Relaxed structures from a DFT study of interstitial Zn at the 30° Shockley partial in Si (Fd-3m)

They can include metastable forms and reference structures, such as a clean host or a free molecule. Learned potentials proposed many of the starting structures, and made any amorphous part.

The defect in the perfect supercell (Si576Zn, charge +1), relaxed in r2SCAN:
577
Lattice="20.0042 -18.8602 0 20.0042 18.8602 0 0 0 15.3993" pbc="T T T"
Si 20.004 -16.499 0.001
Si 22.226 -15.718 0.001
Si 22.226 -13.359 0.001
Si 15.561 -13.348 0.001
Si 17.784 -12.568 0.001
Si 24.448 -12.577 0.002
Si 11.113 -10.21 -0.001
Si 17.783 -10.211 0
Si 24.444 -10.216 0.004
Si 13.336 -9.428 0
Si 20.006 -9.429 0
Si 26.664 -9.435 0.004
Si 13.337 -7.07 0
Si 20.008 -7.071 -0.001
Si 8.889 -6.287 0
Si 15.56 -6.288 0
Si 22.23 -6.287 0
Si 28.901 -6.284 0.009
Si 8.889 -3.929 0
Si 15.561 -3.93 0
Si 22.231 -3.928 0
Si 4.441 -3.145 0
Si 11.113 -3.147 0
Si 17.784 -3.147 0
Si 24.453 -3.143 0
Si 31.101 -3.055 0.031
Si 4.442 -0.788 0
Si 11.113 -0.789 0
Si 17.785 -0.79 0
Si 24.452 -0.784 0
Si 37.786 -0.779 -0.001
Si 31.103 -0.718 0.026
Si 0 0.002 0.001
Si 6.665 -0.007 0.001
Si 13.336 -0.007 0
Si 20.006 -0.003 0
Si 26.673 0.004 0.001
Si 33.343 0.022 0.004
Si 13.337 2.35 0
Si 6.663 2.35 0
Si 20.006 2.356 0
Si 26.672 2.363 0
Si 33.342 2.377 0.003
Si 8.887 3.13 0.001
Si 15.562 3.129 0.002
Si 22.227 3.143 0
Si 28.891 3.157 0.002
Si 35.566 3.156 0.002
Si 8.883 5.486 0.001
Si 15.564 5.485 0.005
Si 22.227 5.501 0
Si 28.892 5.513 0
Si 11.109 6.258 0.007
Si 17.783 6.279 0.002
Si 24.448 6.288 0
Si 31.116 6.293 0
Si 11.106 8.613 0.012
Si 17.784 8.638 0.003
Si 24.448 8.646 -0.001
Si 13.362 9.367 0.046
Si 20.004 9.428 0.001
Si 26.67 9.433 0
Si 13.36 11.748 0.042
Si 20.001 11.786 0
Si 26.67 11.791 0
Si 22.223 12.572 0
Si 22.223 14.93 -0.001
Si 17.775 15.719 -0.001
Si 18.892 -15.715 1.926
Si 18.892 -13.356 1.925
Si 25.559 -13.363 1.926
Si 14.448 -12.566 1.926
Si 21.114 -12.574 1.926
Si 14.448 -10.21 1.925
Si 21.113 -10.215 1.927
Si 27.779 -10.222 1.925
Si 10.001 -9.427 1.925
Si 16.671 -9.428 1.926
Si 23.334 -9.431 1.928
Si 10.001 -7.07 1.924
Si 16.672 -7.071 1.925
Si 23.34 -7.073 1.924
Si 30.005 -7.084 1.929
Si 12.224 -6.287 1.925
Si 18.896 -6.289 1.925
Si 25.564 -6.288 1.924
Si 32.219 -6.284 1.925
Si 5.554 -3.928 1.924
Si 12.225 -3.93 1.925
Si 18.897 -3.932 1.924
Si 25.565 -3.928 1.924
Si 32.226 -3.917 1.915
Si 7.777 -3.146 1.925
Si 14.448 -3.147 1.925
Si 21.118 -3.145 1.925
Si 27.787 -3.14 1.923
Si 34.45 -3.138 1.924
Si 1.11 -0.785 1.925
Si 7.778 -0.789 1.925
Si 14.449 -0.79 1.925
Si 21.118 -0.787 1.924
Si 27.784 -0.778 1.926
Si 34.451 -0.778 1.924
Si 3.333 -0.001 1.926
Si 10.001 -0.007 1.926
Si 16.673 -0.009 1.926
Si 23.34 0 1.925
Si 29.994 0.042 1.946
Si 36.674 0.004 1.925
Si 10.001 2.35 1.926
Si 16.674 2.348 1.927
Si 3.333 2.357 1.925
Si 23.339 2.358 1.924
Si 29.999 2.391 1.936
Si 36.674 2.363 1.925
Si 5.555 3.139 1.926
Si 12.226 3.129 1.928
Si 18.894 3.138 1.926
Si 25.56 3.146 1.926
Si 32.228 3.157 1.929
Si 12.228 5.485 1.931
Si 18.895 5.497 1.926
Si 25.56 5.504 1.924
Si 32.229 5.513 1.926
Si 14.458 6.245 1.942
Si 7.777 6.279 1.926
Si 21.116 6.285 1.925
Si 27.781 6.294 1.926
Si 21.116 8.644 1.925
Si 27.782 8.651 1.924
Si 9.998 9.415 1.931
Si 16.678 9.425 1.931
Si 23.337 9.431 1.925
Si 16.666 11.788 1.922
Si 23.335 11.789 1.925
Si 18.89 12.572 1.925
Si 25.557 12.575 1.925
Si 18.889 14.933 1.923
Si 21.112 15.717 1.925
Si 14.477 8.591 1.971
Si 20.003 -16.501 3.85
Si 15.558 -13.355 3.85
Si 22.226 -13.359 3.85
Si 11.113 -10.209 3.85
Si 13.337 -7.07 3.85
Si 20.007 -7.073 3.849
Si 26.674 -7.074 3.849
Si 8.889 -6.286 3.85
Si 15.56 -6.288 3.85
Si 22.229 -6.288 3.85
Si 8.889 -3.929 3.85
Si 15.561 -3.931 3.849
Si 22.23 -3.929 3.849
Si 28.898 -3.928 3.848
Si 35.561 -3.926 3.848
Si 17.785 -3.15 3.849
Si 4.442 -3.143 3.85
Si 24.452 -3.144 3.85
Si 31.118 -3.139 3.848
Si 4.444 -0.786 3.85
Si 11.114 -0.79 3.85
Si 17.786 -0.794 3.848
Si 31.116 -0.777 3.85
Si 37.784 -0.783 3.849
Si 20.006 -0.004 3.85
Si 6.668 2.355 3.85
Si 20.007 2.355 3.849
Si 33.339 2.365 3.85
Si 22.227 3.142 3.85
Si 8.891 5.496 3.85
Si 22.228 5.501 3.849
Si 24.449 6.289 3.849
Si 24.45 8.647 3.849
Si 26.67 9.436 3.848
Si 13.336 11.788 3.846
Si 20.002 11.788 3.85
Si 26.67 11.793 3.849
Si 15.556 12.574 3.848
Si 22.224 14.932 3.849
Si 17.779 15.718 3.85
Si 22.226 -15.717 3.85
Si 17.781 -12.572 3.85
Si 24.449 -12.576 3.851
Si 17.781 -10.214 3.85
Si 24.449 -10.217 3.85
Si 13.335 -9.427 3.85
Si 20.003 -9.431 3.851
Si 26.671 -9.433 3.851
Si 28.895 -6.288 3.852
Si 11.113 -3.147 3.85
Si 24.45 -0.785 3.85
Si -0.002 0.001 3.85
Si 6.667 -0.003 3.85
Si 13.337 -0.009 3.851
Si 26.671 0.003 3.851
Si 33.339 0.005 3.85
Si 13.339 2.347 3.852
Si 26.671 2.363 3.851
Si 8.89 3.138 3.85
Si 15.565 3.122 3.857
Si 35.562 3.147 3.85
Si 28.888 3.163 3.859
Si 15.569 5.475 3.862
Si 28.891 5.518 3.854
Si 11.115 6.278 3.852
Si 17.784 6.282 3.851
Si 31.116 6.294 3.851
Si 11.117 8.636 3.852
Si 17.789 8.643 3.853
Si 13.338 9.424 3.854
Si 20.009 9.429 3.853
Si 22.224 12.574 3.85
Si 18.892 -15.716 5.775
Si 18.892 -13.357 5.774
Si 25.561 -13.361 5.774
Si 14.446 -12.57 5.775
Si 21.115 -12.574 5.775
Si 14.446 -10.212 5.774
Si 21.115 -10.216 5.774
Si 27.784 -10.219 5.774
Si 10 -9.425 5.775
Si 16.669 -9.429 5.775
Si 23.338 -9.431 5.775
Si 10.001 -7.068 5.774
Si 16.672 -7.072 5.774
Si 23.34 -7.073 5.774
Si 30.009 -7.075 5.775
Si 12.224 -6.287 5.775
Si 18.895 -6.289 5.775
Si 25.562 -6.288 5.775
Si 32.23 -6.288 5.775
Si 5.555 -3.927 5.774
Si 12.225 -3.93 5.774
Si 18.896 -3.932 5.774
Si 25.564 -3.929 5.774
Si 32.228 -3.926 5.774
Si 7.778 -3.145 5.775
Si 14.449 -3.149 5.775
Si 21.118 -3.145 5.775
Si 27.786 -3.143 5.775
Si 34.45 -3.141 5.775
Si 1.11 -0.785 5.774
Si 7.779 -0.787 5.774
Si 14.45 -0.793 5.774
Si 21.117 -0.787 5.774
Si 27.785 -0.783 5.774
Si 34.45 -0.781 5.774
Si 3.333 -0.001 5.775
Si 10.002 -0.004 5.775
Si 16.676 -0.017 5.775
Si 23.338 0 5.775
Si 30.005 0.006 5.775
Si 36.673 0.002 5.775
Si 16.68 2.336 5.774
Si 3.333 2.358 5.774
Si 10.003 2.353 5.774
Si 23.338 2.358 5.774
Si 30.004 2.367 5.774
Si 36.673 2.361 5.774
Si 5.556 3.141 5.775
Si 12.226 3.135 5.775
Si 18.896 3.138 5.775
Si 25.558 3.147 5.775
Si 32.227 3.149 5.775
Si 12.227 5.493 5.774
Si 18.897 5.498 5.774
Si 25.559 5.506 5.774
Si 32.228 5.508 5.774
Si 7.779 6.283 5.775
Si 14.449 6.279 5.775
Si 21.118 6.285 5.775
Si 27.777 6.302 5.774
Si 14.448 8.641 5.774
Si 21.122 8.644 5.774
Si 27.78 8.657 5.774
Si 10.003 9.426 5.775
Si 16.671 9.428 5.775
Si 23.341 9.431 5.775
Si 16.668 11.788 5.774
Si 23.337 11.789 5.774
Si 18.89 12.574 5.775
Si 25.558 12.575 5.775
Si 18.89 14.933 5.774
Si 21.113 15.717 5.775
Si 20.003 -16.501 7.699
Si 22.226 -15.717 7.7
Si 15.558 -13.354 7.699
Si 22.226 -13.359 7.699
Si 17.781 -12.572 7.699
Si 24.449 -12.576 7.7
Si 11.113 -10.209 7.699
Si 17.781 -10.214 7.698
Si 24.449 -10.217 7.699
Si 13.335 -9.427 7.699
Si 20.003 -9.43 7.699
Si 26.672 -9.433 7.699
Si 13.337 -7.07 7.699
Si 20.006 -7.073 7.699
Si 26.674 -7.074 7.7
Si 8.889 -6.286 7.7
Si 15.56 -6.288 7.7
Si 22.229 -6.287 7.7
Si 28.896 -6.288 7.699
Si 8.889 -3.929 7.699
Si 15.561 -3.931 7.7
Si 22.23 -3.929 7.699
Si 28.898 -3.928 7.701
Si 35.561 -3.926 7.7
Si 17.785 -3.15 7.701
Si 4.443 -3.143 7.7
Si 11.113 -3.147 7.7
Si 24.453 -3.144 7.7
Si 31.119 -3.139 7.702
Si 4.444 -0.786 7.699
Si 11.114 -0.79 7.699
Si 17.786 -0.794 7.701
Si 24.45 -0.785 7.699
Si 31.116 -0.777 7.699
Si 37.784 -0.783 7.699
Si -0.001 0.001 7.7
Si 6.667 -0.003 7.7
Si 13.337 -0.009 7.699
Si 20.006 -0.004 7.7
Si 26.671 0.003 7.699
Si 33.339 0.006 7.7
Si 13.339 2.347 7.697
Si 6.668 2.355 7.699
Si 20.007 2.355 7.699
Si 26.671 2.363 7.698
Si 33.339 2.365 7.699
Si 8.89 3.138 7.7
Si 15.565 3.122 7.692
Si 22.228 3.142 7.7
Si 35.562 3.147 7.699
Si 28.887 3.164 7.691
Si 8.891 5.496 7.699
Si 15.569 5.476 7.687
Si 22.228 5.501 7.699
Si 28.89 5.518 7.694
Si 11.115 6.278 7.698
Si 17.784 6.282 7.698
Si 24.449 6.289 7.7
Si 31.116 6.295 7.698
Si 11.117 8.636 7.697
Si 17.789 8.643 7.695
Si 24.45 8.647 7.7
Si 13.338 9.424 7.695
Si 20.009 9.429 7.697
Si 26.67 9.436 7.701
Si 13.335 11.788 7.703
Si 20.003 11.788 7.698
Si 26.67 11.793 7.7
Si 15.556 12.574 7.702
Si 22.224 12.574 7.7
Si 22.225 14.932 7.699
Si 17.779 15.718 7.7
Si 18.892 -15.714 9.624
Si 18.892 -13.356 9.623
Si 25.559 -13.363 9.623
Si 14.448 -12.566 9.623
Si 21.115 -12.573 9.624
Si 14.448 -10.209 9.623
Si 21.113 -10.215 9.622
Si 27.779 -10.223 9.624
Si 10.001 -9.427 9.625
Si 16.671 -9.428 9.624
Si 23.334 -9.431 9.622
Si 10.001 -7.069 9.624
Si 16.672 -7.071 9.624
Si 23.34 -7.072 9.624
Si 30.005 -7.084 9.621
Si 12.224 -6.287 9.625
Si 18.896 -6.289 9.625
Si 25.563 -6.288 9.625
Si 32.219 -6.283 9.625
Si 5.554 -3.928 9.624
Si 12.225 -3.93 9.624
Si 18.897 -3.932 9.625
Si 25.565 -3.928 9.625
Si 32.227 -3.917 9.634
Si 7.777 -3.146 9.625
Si 14.448 -3.147 9.625
Si 21.119 -3.145 9.625
Si 27.788 -3.14 9.627
Si 34.45 -3.138 9.626
Si 1.111 -0.785 9.623
Si 7.778 -0.789 9.624
Si 14.449 -0.79 9.624
Si 21.118 -0.787 9.624
Si 27.784 -0.778 9.622
Si 34.451 -0.777 9.624
Si 3.333 -0.001 9.624
Si 10.001 -0.007 9.624
Si 16.673 -0.009 9.624
Si 23.34 0 9.625
Si 29.994 0.043 9.603
Si 36.674 0.005 9.624
Si 10.001 2.35 9.623
Si 16.674 2.348 9.622
Si 3.333 2.357 9.623
Si 23.34 2.358 9.624
Si 29.998 2.392 9.612
Si 36.674 2.363 9.624
Si 5.555 3.139 9.624
Si 12.226 3.129 9.622
Si 18.894 3.138 9.624
Si 25.56 3.146 9.624
Si 32.228 3.157 9.621
Si 12.228 5.485 9.618
Si 18.895 5.497 9.623
Si 25.56 5.505 9.624
Si 32.229 5.513 9.622
Si 14.458 6.245 9.608
Si 7.777 6.279 9.624
Si 21.116 6.285 9.624
Si 27.781 6.294 9.624
Si 14.477 8.591 9.578
Si 21.116 8.644 9.623
Si 27.782 8.651 9.624
Si 9.999 9.415 9.62
Si 16.678 9.425 9.619
Si 23.337 9.431 9.625
Si 16.666 11.788 9.626
Si 23.336 11.789 9.624
Si 18.89 12.573 9.624
Si 25.557 12.575 9.625
Si 18.89 14.933 9.625
Si 21.112 15.717 9.625
Si 20.004 -16.499 11.548
Si 22.226 -15.717 11.549
Si 22.226 -13.358 11.548
Si 15.561 -13.348 11.547
Si 17.784 -12.568 11.549
Si 24.448 -12.577 11.549
Si 11.113 -10.21 11.549
Si 17.783 -10.211 11.549
Si 24.444 -10.216 11.545
Si 13.336 -9.427 11.549
Si 20.006 -9.429 11.55
Si 26.664 -9.435 11.546
Si 13.337 -7.07 11.549
Si 20.008 -7.071 11.549
Si 8.889 -6.287 11.55
Si 15.56 -6.288 11.55
Si 22.23 -6.286 11.55
Si 28.901 -6.283 11.541
Si 8.889 -3.929 11.549
Si 15.561 -3.93 11.549
Si 22.231 -3.928 11.549
Si 4.441 -3.145 11.55
Si 11.113 -3.147 11.55
Si 17.784 -3.147 11.55
Si 24.453 -3.142 11.55
Si 31.101 -3.054 11.519
Si 4.442 -0.788 11.549
Si 11.113 -0.789 11.549
Si 17.785 -0.79 11.549
Si 24.452 -0.784 11.549
Si 37.786 -0.778 11.549
Si 31.102 -0.717 11.521
Si 0 0.002 11.548
Si 6.665 -0.007 11.549
Si 13.337 -0.007 11.549
Si 20.006 -0.003 11.55
Si 26.673 0.004 11.549
Si 33.342 0.023 11.546
Si 6.663 2.35 11.549
Si 13.337 2.35 11.549
Si 20.006 2.356 11.549
Si 26.672 2.363 11.549
Si 33.342 2.378 11.545
Si 8.887 3.13 11.549
Si 15.562 3.129 11.548
Si 22.227 3.143 11.549
Si 28.891 3.157 11.547
Si 35.566 3.156 11.548
Si 8.883 5.486 11.548
Si 15.564 5.485 11.544
Si 22.227 5.501 11.549
Si 28.892 5.513 11.548
Si 11.109 6.258 11.543
Si 17.783 6.279 11.548
Si 24.448 6.288 11.549
Si 31.116 6.293 11.549
Si 11.106 8.612 11.537
Si 17.784 8.638 11.545
Si 24.449 8.646 11.549
Si 13.363 9.366 11.504
Si 20.004 9.428 11.549
Si 26.67 9.434 11.55
Si 13.361 11.748 11.506
Si 20.001 11.786 11.548
Si 26.67 11.791 11.549
Si 22.223 12.572 11.55
Si 22.223 14.931 11.549
Si 26.677 -7.072 11.55
Si 28.907 -3.917 11.552
Si 35.554 -3.917 11.556
Si 15.562 12.576 11.559
Si 17.776 15.72 11.55
Si 18.905 -15.699 13.475
Si 25.544 -13.382 13.474
Si 18.9 -13.345 13.474
Si 14.448 -12.568 13.474
Si 21.121 -12.567 13.475
Si 27.726 -10.268 13.474
Si 14.448 -10.21 13.474
Si 21.119 -10.21 13.474
Si 10.001 -9.427 13.475
Si 16.671 -9.428 13.475
Si 23.341 -9.428 13.475
Si 10.001 -7.07 13.474
Si 16.672 -7.071 13.474
Si 23.344 -7.07 13.474
Si 29.958 -7.112 13.474
Si 12.224 -6.287 13.475
Si 18.895 -6.288 13.475
Si 25.566 -6.285 13.475
Zn 32.232 -5.861 13.475
Si 5.554 -3.929 13.474
Si 12.225 -3.93 13.474
Si 18.896 -3.93 13.474
Si 25.566 -3.926 13.474
Si 32.23 -3.616 13.474
Si 7.777 -3.146 13.475
Si 14.448 -3.147 13.475
Si 21.118 -3.144 13.475
Si 27.787 -3.138 13.475
Si 34.486 -3.054 13.475
Si 1.106 -0.789 13.474
Si 7.777 -0.789 13.474
Si 14.449 -0.79 13.474
Si 21.118 -0.786 13.474
Si 27.785 -0.778 13.474
Si 34.484 -0.716 13.474
Si 3.327 -0.008 13.475
Si 10.001 -0.007 13.475
Si 16.672 -0.008 13.475
Si 23.34 0 13.475
Si 30.002 0.022 13.474
Si 36.7 0.043 13.474
Si 3.325 2.348 13.474
Si 16.674 2.349 13.474
Si 10.001 2.351 13.474
Si 23.339 2.359 13.474
Si 30.002 2.377 13.474
Si 36.689 2.391 13.474
Si 5.545 3.125 13.475
Si 12.225 3.132 13.475
Si 18.894 3.139 13.475
Si 25.56 3.146 13.475
Si 32.228 3.153 13.475
Si 12.225 5.489 13.474
Si 18.894 5.497 13.474
Si 25.56 5.505 13.474
Si 32.229 5.51 13.474
Si 7.758 6.246 13.475
Si 14.455 6.257 13.475
Si 21.115 6.285 13.474
Si 27.781 6.294 13.474
Si 14.461 8.611 13.474
Si 21.115 8.643 13.474
Si 27.782 8.651 13.474
Si 9.947 9.367 13.475
Si 16.675 9.414 13.474
Si 23.337 9.43 13.474
Si 12.225 10.748 13.473
Si 16.672 11.775 13.474
Si 23.335 11.788 13.474
Si 18.891 12.571 13.474
Si 25.558 12.574 13.475
Si 18.886 14.931 13.474
Si 21.109 15.713 13.475
Si 26.678 -7.072 15.398
Si 28.906 -3.918 15.396
Si 35.553 -3.918 15.392
Si 15.562 12.576 15.39
